Relaxed point defects in C2H5O2N (P31)

Each is one defect in a periodic cell, named by the atoms that it adds and removes. Nearby atoms may have rearranged, and its site needn't be the most stable one. Unless it was free, the lattice is the bulk crystal's, which may come from another functional.

B in place of one C atom (BC17H45N9O18, charge -1), loosely relaxed in r2SCAN+rVV10:
90
Lattice="6.888 0 -5.4576 -3.444 5.9652 -5.4576 3.444 5.9652 5.4576" pbc="T T T"
H 2.6 6.481 -9.053
O 0.343 5.945 -7.946
O 4.997 6.011 -7.829
H 2.63 7.474 -7.691
C -0.731 5.929 -7.287
H 3.471 5.099 -7.22
H 1.8 5.392 -7.164
H 4.687 8.948 -7.2
N 2.556 4.715 -6.914
O 5.123 3.434 -6.329
O 6.233 1.346 -6.141
H 2.57 4.622 -5.865
O 2.626 7.35 -5.945
H 5.945 10.533 -5.876
H 4.962 4.341 -5.752
C 6.256 6.149 -5.802
C -0.633 6.152 -5.788
B 5.608 2.399 -5.578
H -0.402 7.205 -5.609
H 6.474 7.2 -5.56
H 4.258 6.299 -5.425
C 1.999 8.321 -5.435
H 0.168 5.552 -5.344
N 5.037 5.689 -5.164
N -1.905 5.833 -5.121
O 1.673 2.646 -4.332
O 4.986 8.7 -4.298
O 2.5 4.725 -4.147
H 5.114 5.715 -4.139
H -1.831 5.955 -4.077
O 6.057 10.66 -4.143
C 5.34 2.447 -3.999
C 1.863 8.353 -3.919
H 4.302 2.168 -3.79
C 2.091 3.629 -3.666
H 7.771 7.945 -3.699
H 0.851 8.028 -3.663
H 5.495 3.437 -3.559
H 2.652 6.457 -3.587
C 5.55 9.612 -3.64
H 7.195 1.727 -3.486
H 3.78 7.72 -3.545
H 2.01 9.36 -3.517
N 6.208 1.483 -3.27
N 2.812 7.433 -3.268
O 7.167 5.9 -2.493
O 0.341 6.07 -2.526
O 4.935 5.88 -2.26
C 2.159 3.439 -2.154
H 2.735 7.462 -2.22
C -1.268 9.352 -2.142
C 5.693 9.41 -2.138
H 6.524 8.723 -1.956
H 2.962 2.731 -1.933
C -0.73 6.05 -1.856
H -0.468 8.642 -1.912
H 1.222 3.031 -1.765
H 3.386 5.075 -1.751
C 6.112 5.935 -1.803
H 8.623 5.345 -1.725
H 1.717 5.396 -1.724
H 4.789 8.978 -1.701
N 2.459 4.703 -1.461
N 9.369 4.657 -1.465
O 4.874 3.281 -0.618
O 1.509 9.209 -0.596
O 2.771 7.36 -0.481
H 2.475 4.586 -0.416
C 6.273 6.112 -0.301
H 6.536 7.152 -0.092
H 0.758 0.471 -0.029
H 0.214 5.556 0.018
C 2.092 8.292 0.048
H 4.744 4.824 0.136
H 7.067 5.477 0.102
H 4.251 6.445 0.093
H 1.315 10.799 0.14
N 5.011 5.803 0.391
O 1.601 2.632 1.14
O 2.61 4.627 1.315
H 5.102 5.851 1.438
C 1.905 8.285 1.56
C 2.111 3.572 1.803
H 2.685 6.423 1.934
H 3.792 7.661 1.985
H 1.997 9.297 1.968
N 2.833 7.39 2.255
O 5.004 5.78 3.126
H 2.776 7.399 3.488
H 3.399 5.028 3.686

B in place of one C atom (BC17H45N9O18, charge +1), loosely relaxed in r2SCAN+rVV10:
90
Lattice="6.888 0 -5.4576 -3.444 5.9652 -5.4576 3.444 5.9652 5.4576" pbc="T T T"
H 2.44 6.557 -9.02
O 0.401 6.052 -7.876
O 4.94 5.917 -7.714
C -0.698 5.965 -7.261
H 3.426 4.972 -7.25
H 1.763 5.295 -7.158
H 4.664 9.037 -7.214
N 2.511 4.595 -6.941
H 2.71 7.416 -6.9
O 6.361 1.393 -6.255
B 5.539 2.287 -5.946
H 2.545 4.451 -5.903
O 2.694 7.326 -5.918
H 5.984 10.548 -5.919
C 6.337 6.117 -5.772
C -0.629 6.114 -5.747
O 4.696 3.154 -5.582
H -2.657 6.382 -5.459
H -0.418 7.164 -5.524
H 6.603 7.154 -5.546
C 1.963 8.323 -5.411
H 0.173 5.502 -5.322
H 4.346 6.383 -5.338
H 4.846 4.792 -5.22
N -1.904 5.765 -5.098
N 5.114 5.782 -5.028
O 1.659 2.707 -4.39
O 4.941 8.717 -4.422
O 2.581 4.733 -4.152
O 5.98 10.69 -4.162
H -1.856 5.855 -4.055
H 5.217 5.881 -3.981
C 1.83 8.274 -3.921
H 7.843 7.991 -3.797
C 2.09 3.661 -3.691
H 0.84 7.861 -3.69
C 5.486 9.613 -3.717
H 7.109 1.92 -3.608
H 2.717 6.419 -3.58
H 3.789 7.762 -3.598
H 1.88 9.284 -3.502
N 6.121 1.589 -3.404
H 4.157 2.145 -3.293
C 5.185 2.477 -3.341
N 2.843 7.414 -3.299
H 5.441 3.524 -3.22
O 0.281 6.042 -2.531
O 7.285 6.092 -2.497
O 5.066 5.81 -2.303
C 2.053 3.479 -2.178
H 2.784 7.46 -2.235
C 5.61 9.333 -2.223
C -1.281 9.392 -2.181
H 6.396 8.588 -2.064
H -0.514 8.641 -1.97
H 2.728 2.671 -1.886
H 1.054 3.19 -1.842
H 3.386 5.036 -1.794
H 8.731 5.409 -1.761
C -0.757 6 -1.822
C 6.229 5.983 -1.819
H 4.681 8.929 -1.811
H 1.747 5.445 -1.733
N 2.451 4.715 -1.484
O 1.509 9.208 -0.754
O 4.869 3.199 -0.661
O 2.812 7.384 -0.627
H 2.477 4.595 -0.436
C 6.358 6.12 -0.31
H 6.643 7.149 -0.068
C 2.114 8.316 -0.112
H 0.261 5.472 0.035
H 4.342 6.491 0.019
H 4.762 4.885 0.117
H 7.127 5.448 0.087
H 1.314 10.743 0.107
N 5.075 5.837 0.356
O 1.435 2.724 1.127
O 2.66 4.6 1.257
H 5.154 5.89 1.408
C 1.972 8.3 1.4
H 2.757 6.384 1.648
H 3.889 7.678 1.716
C 2.063 3.607 1.77
H 2.153 9.299 1.812
N 2.929 7.35 1.983
H 2.891 7.326 3.026
O 5.06 5.819 3.107
H 3.483 4.998 3.649
N 2.543 4.678 3.951

B in place of one C atom (BC17H45N9O18, atomic moments summing to 0.7 μB), loosely relaxed in r2SCAN+rVV10:
90
Lattice="6.888 0 -5.4576 -3.444 5.9652 -5.4576 3.444 5.9652 5.4576" pbc="T T T"
H 2.682 6.448 -9.009
O 0.334 6.002 -7.952
O 4.988 5.906 -7.771
H 2.744 7.457 -7.632
C -0.74 5.959 -7.293
H 3.42 5.043 -7.214
H 1.759 5.391 -7.161
H 4.709 8.948 -7.19
N 2.493 4.692 -6.908
O 4.85 3.35 -6.084
O 6.258 1.305 -6.025
O 2.749 7.361 -5.977
H 2.515 4.584 -5.862
H 5.964 10.523 -5.869
C -0.624 6.142 -5.786
C 6.293 6.177 -5.78
B 5.532 2.328 -5.676
H -0.409 7.195 -5.584
H 6.53 7.226 -5.577
C 2.075 8.318 -5.484
H 0.192 5.543 -5.369
H -2.664 6.399 -5.433
H 4.268 6.466 -5.4
H 4.795 4.858 -5.34
N -1.88 5.79 -5.104
N 5.036 5.846 -5.087
O 1.607 2.676 -4.322
O 5.003 8.663 -4.315
O 2.586 4.689 -4.142
H -1.799 5.876 -4.061
O 6.041 10.642 -4.134
H 5.121 5.916 -4.042
C 1.851 8.33 -3.981
C 5.261 2.33 -3.851
H 4.261 1.904 -3.79
H 0.833 7.982 -3.781
C 2.109 3.62 -3.655
H 7.773 7.974 -3.706
H 2.652 6.445 -3.592
H 1.955 9.338 -3.568
C 5.528 9.59 -3.644
H 7.208 1.795 -3.525
H 5.343 3.354 -3.495
H 3.761 7.733 -3.531
N 2.788 7.428 -3.287
N 6.249 1.466 -3.24
O 0.334 6.001 -2.497
O 7.225 5.991 -2.508
O 4.99 5.906 -2.32
H 2.678 7.465 -2.243
C 2.2 3.419 -2.149
C -1.254 9.36 -2.145
C 5.603 9.399 -2.138
H 3.011 2.714 -1.945
H -0.444 8.653 -1.942
H 6.392 8.673 -1.919
H 3.421 5.062 -1.767
C -0.733 5.996 -1.827
C 6.16 5.989 -1.836
H 1.276 3.002 -1.738
H 1.756 5.374 -1.712
H 8.654 5.354 -1.71
H 4.665 9.01 -1.733
N 2.504 4.686 -1.46
N 9.391 4.658 -1.458
O 4.969 3.267 -0.695
O 1.502 9.195 -0.648
O 2.746 7.334 -0.502
H 2.524 4.574 -0.415
C 6.288 6.15 -0.329
H 6.508 7.202 -0.119
H 4.26 6.417 0.049
C 2.077 8.285 0.004
H 4.797 4.813 0.094
H 7.102 5.543 0.077
H 0.21 5.56 0.087
H 1.339 10.762 0.122
N 5.034 5.796 0.355
O 1.556 2.67 1.143
O 2.618 4.639 1.311
H 5.117 5.849 1.403
C 1.902 8.301 1.517
C 2.099 3.594 1.807
H 2.699 6.405 1.844
H 3.814 7.685 1.909
H 2.041 9.309 1.921
N 2.849 7.379 2.17
O 4.994 5.828 3.121
H 2.777 7.375 3.226
H 3.424 5.026 3.696
